Relaxed surfaces of PdCu3 (Pm-3m)

Miller indices refer to the conventional cell with roughly a = 3.7 Å. A slab's termination, or an adsorbate's site, needn't be the most stable one. Unless it was free, the lattice is the bulk crystal's, which may come from another functional.

A (111) slab (21 Cu and 7 Pd atoms), relaxed in PBEsol:
28
Lattice="5.1677 0 0 2.5839 4.4754 0 0 0 26.9383" pbc="T T F"
Pd 0 0 7.136
Cu 2.584 0.027 7.186
Cu 1.315 2.224 7.186
Cu 3.852 2.224 7.186
Cu 1.285 0.742 9.251
Cu 3.883 0.742 9.251
Cu 2.584 2.991 9.251
Pd 5.168 2.984 9.253
Pd 2.584 1.492 11.352
Cu 5.168 1.493 11.36
Cu 3.877 3.729 11.36
Cu 6.458 3.729 11.36
Pd 0 0 13.469
Cu 2.584 0 13.469
Cu 1.292 2.238 13.469
Cu 3.876 2.238 13.469
Cu 1.293 0.747 15.578
Cu 3.874 0.747 15.578
Cu 2.584 2.982 15.578
Pd 5.168 2.984 15.586
Pd 2.584 1.492 17.686
Cu 5.168 1.484 17.687
Cu 3.869 3.733 17.687
Cu 6.466 3.733 17.687
Pd 0 0 19.802
Cu 3.899 2.251 19.752
Cu 6.436 2.251 19.752
Cu 5.168 4.448 19.752

A (100) slab (12 Cu and 4 Pd atoms), relaxed in PBEsol with the first 8 atoms held:
16
Lattice="3.6541 0 0 0 3.6541 0 0 0 27.0695" pbc="T T F"
Cu 1.827 0 10.794
Cu 0 1.827 10.794
Pd 0 0 12.621
Cu 1.827 1.827 12.621
Cu 1.827 0 14.448
Cu 0 1.827 14.448
Pd 0 0 16.275
Cu 1.827 1.827 16.275
Cu 1.827 0 7.184
Cu 0 1.827 7.184
Pd 0 0 8.954
Cu 1.827 1.827 8.96
Cu 1.827 0 18.115
Cu 0 1.827 18.115
Cu 1.827 1.827 19.82
Pd 0 0 19.948

A (221) slab (54 Cu and 18 Pd atoms), relaxed in PBEsol:
72
Lattice="5.1677 0 0 0 15.5032 0 0 0 25.2424" pbc="T T F"
Cu 1.24 1.227 7.297
Cu 3.928 1.227 7.297
Pd 0 6.891 7.802
Cu 0 14.629 7.804
Pd 2.584 14.617 7.77
Cu 2.584 6.836 7.871
Cu 1.26 4.741 8.396
Cu 3.908 4.741 8.396
Cu 1.315 12.484 8.411
Cu 3.852 12.484 8.411
Cu 0 2.628 8.936
Pd 2.584 2.627 8.925
Pd 0 10.346 8.933
Cu 2.584 10.384 8.982
Cu 1.3 8.215 9.546
Cu 3.868 8.215 9.546
Cu 1.304 0.436 9.606
Cu 3.864 0.436 9.606
Pd 2.584 6.035 10.218
Cu 0 6.063 10.195
Pd 0 13.781 10.207
Cu 2.584 13.782 10.205
Cu 1.29 3.873 10.792
Cu 3.878 3.873 10.792
Cu 1.286 11.613 10.795
Cu 3.882 11.613 10.795
Pd 0 1.726 11.409
Cu 2.584 1.735 11.398
Cu 0 9.464 11.374
Pd 2.584 9.459 11.4
Cu 1.29 7.323 12.021
Cu 3.878 7.323 12.021
Cu 1.291 15.08 12.025
Cu 3.876 15.08 12.025
Pd 0 5.168 12.621
Cu 2.584 5.168 12.621
Cu 0 12.919 12.621
Pd 2.584 12.919 12.621
Cu 1.29 3.013 13.222
Cu 3.878 3.013 13.222
Cu 1.291 10.759 13.217
Cu 3.876 10.759 13.217
Pd 2.584 0.877 13.843
Pd 0 8.61 13.834
Cu 2.584 8.6 13.844
Cu 0 0.871 13.868
Cu 1.286 14.226 14.447
Cu 3.882 14.226 14.447
Cu 1.29 6.462 14.451
Cu 3.878 6.462 14.451
Cu 0 4.273 15.048
Pd 2.584 4.301 15.024
Pd 0 12.058 15.035
Cu 2.584 12.057 15.038
Cu 1.304 9.9 15.636
Cu 3.864 9.9 15.636
Cu 1.3 2.12 15.696
Cu 3.868 2.12 15.696
Cu 0 7.708 16.306
Pd 2.584 7.709 16.317
Pd 0 15.493 16.31
Cu 2.584 15.455 16.261
Cu 1.26 5.594 16.846
Cu 3.908 5.594 16.846
Cu 1.315 13.355 16.831
Cu 3.852 13.355 16.831
Pd 0 3.444 17.44
Cu 2.584 3.499 17.372
Cu 0 11.209 17.438
Pd 2.584 11.222 17.473
Cu 1.24 9.108 17.946
Cu 3.928 9.108 17.946

A (211) slab (42 Cu and 14 Pd atoms), relaxed in PBEsol:
56
Lattice="5.1677 0 0 0 12.6583 0 0 0 24.7226" pbc="T T F"
Cu 1.291 0.037 7.33
Cu 3.877 0.037 7.33
Pd 0 2.145 7.909
Pd 0 8.446 7.936
Cu 2.584 2.131 7.982
Cu 2.584 8.572 8.03
Cu 1.322 4.204 8.639
Cu 3.846 4.204 8.639
Cu 1.29 10.554 8.632
Cu 3.878 10.554 8.632
Cu 0 6.316 9.332
Pd 2.584 6.339 9.268
Cu 0 0.001 9.439
Pd 2.584 12.623 9.462
Cu 1.287 2.102 10.142
Cu 3.88 2.102 10.142
Cu 1.283 8.427 10.129
Cu 3.885 8.427 10.129
Pd 0 4.226 10.832
Cu 2.584 4.235 10.834
Pd 0 10.548 10.91
Cu 2.584 10.532 10.907
Cu 1.3 6.336 11.561
Cu 3.868 6.336 11.561
Cu 1.291 12.648 11.671
Cu 3.877 12.648 11.671
Cu 0 2.11 12.361
Pd 2.584 2.11 12.361
Cu 0 8.439 12.361
Pd 2.584 8.439 12.361
Cu 1.291 4.23 13.051
Cu 3.877 4.23 13.051
Cu 1.3 10.541 13.162
Cu 3.868 10.541 13.162
Pd 0 6.329 13.813
Cu 2.584 6.346 13.816
Cu 2.584 12.643 13.889
Pd 0 12.651 13.89
Cu 1.287 2.117 14.581
Cu 3.88 2.117 14.581
Cu 1.283 8.451 14.594
Cu 3.885 8.451 14.594
Cu 0 4.218 15.284
Pd 2.584 4.255 15.261
Cu 0 10.561 15.391
Pd 2.584 10.538 15.454
Cu 1.322 0.016 16.083
Cu 3.846 0.016 16.083
Cu 1.29 6.323 16.091
Cu 3.878 6.323 16.091
Cu 2.584 2.088 16.741
Cu 2.584 8.306 16.693
Pd 0 2.075 16.814
Pd 0 8.432 16.786
Cu 1.291 4.182 17.393
Cu 3.877 4.182 17.393
